Relaxed structures: TiNb3B4

In TiNb3B4, one B atom in 16 (site 4 of 4) was replaced by C, S or Ga. All runs used one cell of 32 atoms, in which the atoms and the lattice relaxed.

C substituting for B (site 4 of 4) in TiNb3B4 (Pmm2), 1 in 16, relaxed in r2SCAN:
{"group": "Fmm2", "cell": {"a": 6.556, "b": 12.508, "c": 17.362}, "sites": [["B", "4a", 0, 0, 0.8335], ["B", "8b", 0.25, 0.25, 0.0812], ["B", "8c", 0, 0.1233, 0.2766], ["B", "8c", 0, 0.1254, 0.7767], ["B", "8c", 0, 0.2496, 0.3341], ["B", "8d", 0.249, 0, 0.5811], ["B", "16e", 0.25, 0.125, 0.523], ["C", "4a", 0, 0, 0.3325], ["Nb", "4a", 0, 0, 0.478], ["Nb", "4a", 0, 0, 0.9788], ["Nb", "8b", 0.25, 0.25, 0.232], ["Nb", "8c", 0, 0.1248, 0.126], ["Nb", "8c", 0, 0.1249, 0.626], ["Nb", "8c", 0, 0.25, 0.4789], ["Nb", "8d", 0.2499, 0, 0.232], ["Ti", "16e", 0.248, 0.1241, 0.3755]]}

C substituting for B (site 4 of 4) in TiNb3B4 (Pmm2), 1 in 16, relaxed in PBEsol:
{"group": "Fmm2", "cell": {"a": 6.513, "b": 12.452, "c": 17.246}, "sites": [["B", "4a", 0, 0, 0.8337], ["B", "8b", 0.25, 0.25, 0.0814], ["B", "8c", 0, 0.1233, 0.2766], ["B", "8c", 0, 0.1254, 0.7766], ["B", "8c", 0, 0.2497, 0.3342], ["B", "8d", 0.249, 0, 0.5812], ["B", "16e", 0.2499, 0.125, 0.5228], ["C", "4a", 0, 0, 0.3327], ["Nb", "4a", 0, 0, 0.4777], ["Nb", "4a", 0, 0, 0.9788], ["Nb", "8b", 0.25, 0.25, 0.232], ["Nb", "8c", 0, 0.1248, 0.1261], ["Nb", "8c", 0, 0.1249, 0.6261], ["Nb", "8c", 0, 0.25, 0.9788], ["Nb", "8d", 0.2497, 0, 0.2321], ["Ti", "16e", 0.2478, 0.124, 0.3755]]}

C substituting for B (site 4 of 4) in TiNb3B4 (Pmm2), 1 in 16, relaxed in HSE06:
{"group": "Fmm2", "cell": {"a": 6.52, "b": 12.468, "c": 17.271}, "sites": [["B", "4a", 0, 0, 0.6662], ["B", "8b", 0.25, 0.25, 0.4184], ["B", "8c", 0, 0.1233, 0.2236], ["B", "8c", 0, 0.1254, 0.7237], ["B", "8c", 0, 0.2497, 0.1657], ["B", "8d", 0.249, 0, 0.9186], ["B", "16e", 0.25, 0.125, 0.4772], ["C", "4a", 0, 0, 0.1674], ["Nb", "4a", 0, 0, 0.0221], ["Nb", "4a", 0, 0, 0.5211], ["Nb", "8b", 0.25, 0.25, 0.268], ["Nb", "8c", 0, 0.1248, 0.374], ["Nb", "8c", 0, 0.1249, 0.874], ["Nb", "8c", 0, 0.2499, 0.0211], ["Nb", "8d", 0.2497, 0, 0.2679], ["Ti", "16e", 0.2479, 0.124, 0.1246]]}

S substituting for B (site 4 of 4) in TiNb3B4 (Pmm2), 1 in 16, relaxed in r2SCAN:
{"group": "Fmm2", "cell": {"a": 6.585, "b": 12.657, "c": 17.423}, "sites": [["B", "4a", 0, 0, 0.6663], ["B", "8b", 0.25, 0.25, 0.4182], ["B", "8c", 0, 0.1246, 0.7238], ["B", "8c", 0, 0.1349, 0.2306], ["B", "8c", 0, 0.2497, 0.6671], ["B", "8d", 0.2488, 0, 0.4179], ["B", "16e", 0.2494, 0.1251, 0.4767], ["Nb", "4a", 0, 0, 0.0179], ["Nb", "4a", 0, 0, 0.5208], ["Nb", "8b", 0.25, 0.25, 0.2694], ["Nb", "8c", 0, 0.1248, 0.8738], ["Nb", "8c", 0, 0.1249, 0.3742], ["Nb", "8c", 0, 0.25, 0.5203], ["Nb", "8d", 0.2488, 0, 0.7686], ["S", "4a", 0, 0, 0.1588], ["Ti", "16e", 0.2459, 0.128, 0.6239]]}

S substituting for B (site 4 of 4) in TiNb3B4 (Pmm2), 1 in 16, relaxed in PBEsol:
{"group": "Fmm2", "cell": {"a": 6.54, "b": 12.594, "c": 17.31}, "sites": [["B", "4a", 0, 0, 0.6661], ["B", "8b", 0.25, 0.25, 0.4181], ["B", "8c", 0, 0.1247, 0.724], ["B", "8c", 0, 0.1342, 0.2304], ["B", "8c", 0, 0.2497, 0.6668], ["B", "8d", 0.2488, 0, 0.4178], ["B", "16e", 0.2494, 0.1251, 0.4769], ["Nb", "4a", 0, 0, 0.0181], ["Nb", "4a", 0, 0, 0.5209], ["Nb", "8b", 0.25, 0.25, 0.2694], ["Nb", "8c", 0, 0.1248, 0.8738], ["Nb", "8c", 0, 0.125, 0.3741], ["Nb", "8c", 0, 0.2499, 0.5205], ["Nb", "8d", 0.2492, 0, 0.7685], ["S", "4a", 0, 0, 0.1589], ["Ti", "16e", 0.2464, 0.1279, 0.6239]]}

S substituting for B (site 4 of 4) in TiNb3B4 (Pmm2), 1 in 16, relaxed in HSE06:
{"group": "Fmm2", "cell": {"a": 6.546, "b": 12.613, "c": 17.337}, "sites": [["B", "4a", 0, 0, 0.666], ["B", "8b", 0.25, 0.25, 0.4179], ["B", "8c", 0, 0.1246, 0.7241], ["B", "8c", 0, 0.1346, 0.2307], ["B", "8c", 0, 0.2497, 0.6668], ["B", "8d", 0.2489, 0, 0.4178], ["B", "16e", 0.2494, 0.1251, 0.4768], ["Nb", "4a", 0, 0, 0.0182], ["Nb", "4a", 0, 0, 0.5209], ["Nb", "8b", 0.25, 0.25, 0.2694], ["Nb", "8c", 0, 0.1248, 0.8738], ["Nb", "8c", 0, 0.1249, 0.3742], ["Nb", "8c", 0, 0.25, 0.5203], ["Nb", "8d", 0.2492, 0, 0.7685], ["S", "4a", 0, 0, 0.1589], ["Ti", "16e", 0.2463, 0.1279, 0.624]]}

Ga substituting for B (site 4 of 4) in TiNb3B4 (Pmm2), 1 in 16, relaxed in r2SCAN:
{"group": "Fmm2", "cell": {"a": 6.614, "b": 12.689, "c": 17.559}, "sites": [["B", "4a", 0, 0, 0.8326], ["B", "8b", 0.25, 0.25, 0.0819], ["B", "8c", 0, 0.1245, 0.7755], ["B", "8c", 0, 0.1328, 0.27], ["B", "8c", 0, 0.2491, 0.3313], ["B", "8d", 0.247, 0, 0.0825], ["B", "16e", 0.2491, 0.1253, 0.0236], ["Ga", "4a", 0, 0, 0.341], ["Nb", "4a", 0, 0, 0.4855], ["Nb", "4a", 0, 0, 0.9798], ["Nb", "8b", 0.25, 0.25, 0.2306], ["Nb", "8c", 0, 0.1252, 0.6259], ["Nb", "8c", 0, 0.1253, 0.1254], ["Nb", "8c", 0, 0.2493, 0.4797], ["Nb", "8d", 0.2449, 0, 0.7293], ["Ti", "16e", 0.2375, 0.1302, 0.8771]]}

Ga substituting for B (site 4 of 4) in TiNb3B4 (Pmm2), 1 in 16, relaxed in PBEsol:
{"group": "Fmm2", "cell": {"a": 6.57, "b": 12.63, "c": 17.446}, "sites": [["B", "4a", 0, 0, 0.8328], ["B", "8b", 0.25, 0.25, 0.082], ["B", "8c", 0, 0.1246, 0.7754], ["B", "8c", 0, 0.1326, 0.2697], ["B", "8c", 0, 0.2489, 0.3316], ["B", "8d", 0.247, 0, 0.0826], ["B", "16e", 0.249, 0.1253, 0.0234], ["Ga", "4a", 0, 0, 0.3413], ["Nb", "4a", 0, 0, 0.4857], ["Nb", "4a", 0, 0, 0.9797], ["Nb", "8b", 0.25, 0.25, 0.2305], ["Nb", "8c", 0, 0.1252, 0.6259], ["Nb", "8c", 0, 0.1253, 0.1255], ["Nb", "8c", 0, 0.2492, 0.4796], ["Nb", "8d", 0.245, 0, 0.7292], ["Ti", "16e", 0.2375, 0.1303, 0.8771]]}

Ga substituting for B (site 4 of 4) in TiNb3B4 (Pmm2), 1 in 16, relaxed in HSE06:
{"group": "Fmm2", "cell": {"a": 6.58, "b": 12.649, "c": 17.477}, "sites": [["B", "4a", 0, 0, 0.6673], ["B", "8b", 0.25, 0.25, 0.4178], ["B", "8c", 0, 0.1245, 0.7248], ["B", "8c", 0, 0.1328, 0.2305], ["B", "8c", 0, 0.249, 0.1684], ["B", "8d", 0.2471, 0, 0.4172], ["B", "16e", 0.2491, 0.1253, 0.4765], ["Ga", "4a", 0, 0, 0.159], ["Nb", "4a", 0, 0, 0.0144], ["Nb", "4a", 0, 0, 0.5202], ["Nb", "8b", 0.25, 0.25, 0.2694], ["Nb", "8c", 0, 0.1252, 0.8741], ["Nb", "8c", 0, 0.1253, 0.3746], ["Nb", "8c", 0, 0.2493, 0.0203], ["Nb", "8d", 0.2448, 0, 0.7707], ["Ti", "16e", 0.2373, 0.1302, 0.6229]]}
